Relaxed structures: K0.5Ag0.5TaO3/LaScO3 on PbSnO3(001)

Each layer is strained to the substrate's lattice, and an alloy is one ordered cell. In a superlattice, the layers' middles were held while the interfaces relaxed.

A superlattice of the two layers (Ag6K5La13O72Sc13Ta11), relaxed in r2SCAN:
120
Lattice="5.759 0 0 0 5.759 0 0 0 47.8717" pbc="T T T"
Ta 5.739 0.009 0.028
Sc 2.933 2.91 0.031
O 4.632 4.117 0.165
O 0.183 0.087 1.941
Ag 0.123 2.932 1.998
O 2.593 2.862 2.041
K 2.931 5.747 1.996
O 4.318 1.455 3.877
Ta 3.046 2.886 3.911
O 4.33 4.313 3.85
Ta 0.165 0.022 3.97
O 1.435 4.373 4.01
O 1.426 1.432 4.057
K 2.934 0.002 5.918
Ag 0.106 2.891 5.929
O 2.886 2.896 5.907
O 5.699 5.755 5.914
Ta 0 0 7.872
O 1.438 1.441 7.871
O 4.321 1.441 7.874
Ta 2.88 2.88 7.872
O 1.438 4.318 7.871
O 4.321 4.318 7.874
O 0.002 0.001 9.841
K 2.879 0 9.841
O 2.877 2.879 9.841
Ag 5.758 2.88 9.841
Ta 0 0 11.809
O 1.438 1.441 11.81
O 4.321 1.441 11.807
Ta 2.88 2.88 11.809
O 1.438 4.318 11.81
O 4.321 4.318 11.807
K 2.88 0 13.777
O 5.757 -0.001 13.777
Ag 0.001 2.879 13.777
O 2.882 2.88 13.777
Ta 0.148 0.012 15.741
O 1.423 1.427 15.681
Ta 3.018 2.882 15.746
O 1.426 4.335 15.704
O 4.308 1.456 15.785
O 4.3 4.302 15.803
O 0.123 0.007 17.72
K 2.911 0.037 17.673
O 2.667 2.828 17.703
Ag 0.113 2.967 17.663
O 4.436 4.207 19.409
O 4.264 1.316 19.587
Ta 0 0.138 19.693
Ta 2.964 3.05 19.669
O 1.43 1.42 19.913
O 1.652 4.441 19.873
O 3.26 2.826 21.56
O 5.382 5.548 21.559
La 2.881 0.286 21.794
Ag 5.744 3.016 21.913
O 1.265 1.668 23.256
O 1.86 4.733 23.401
Sc 2.859 2.929 23.667
Sc 0.058 5.731 23.661
O 4.073 1.189 23.936
O 4.546 4.131 24.16
O 0.55 0.204 25.671
La 5.707 2.658 25.653
O 2.316 3.044 25.672
La 2.947 5.548 25.655
O 4.091 1.207 27.258
O 4.583 4.067 27.278
Sc 0.005 0.01 27.691
Sc 2.891 2.89 27.693
O 1.207 1.698 28.127
O 1.699 4.585 28.109
La 2.825 0.237 29.71
O 3.454 2.7 29.716
La 0.057 3.115 29.703
O 5.191 5.583 29.714
O 1.188 1.699 31.313
O 1.692 4.579 31.313
Sc 0 0 31.735
Sc 2.88 2.88 31.735
O 4.067 1.18 32.157
O 4.571 4.06 32.157
O 0.571 0.181 33.752
La 5.706 2.646 33.752
O 2.308 3.061 33.752
La 2.933 5.525 33.752
O 4.067 1.18 35.347
O 4.571 4.06 35.347
Sc 0 0 35.769
Sc 2.88 2.88 35.769
O 1.188 1.699 36.191
O 1.692 4.579 36.191
La 2.826 0.234 37.786
O 3.451 2.698 37.786
La 0.053 3.113 37.786
O 5.188 5.578 37.786
O 1.189 1.697 39.383
O 1.693 4.577 39.388
Sc 2.882 2.876 39.802
Sc 0 5.758 39.799
O 4.072 1.18 40.238
O 4.572 4.059 40.236
O 0.567 0.181 41.82
La 5.711 2.638 41.824
O 2.315 3.049 41.817
La 2.934 5.514 41.827
O 4.597 4.028 43.445
O 4.048 1.138 43.48
Sc 2.865 2.871 43.84
Sc 0.026 5.732 43.823
O 1.728 4.599 44.205
O 1.17 1.697 44.257
La 2.855 0.202 45.83
O 3.373 2.772 45.842
La 0.008 3.041 45.895
O 5.3 5.561 45.868
O 1.299 1.462 47.419
O 1.559 4.493 47.434
O 4.236 1.201 47.863
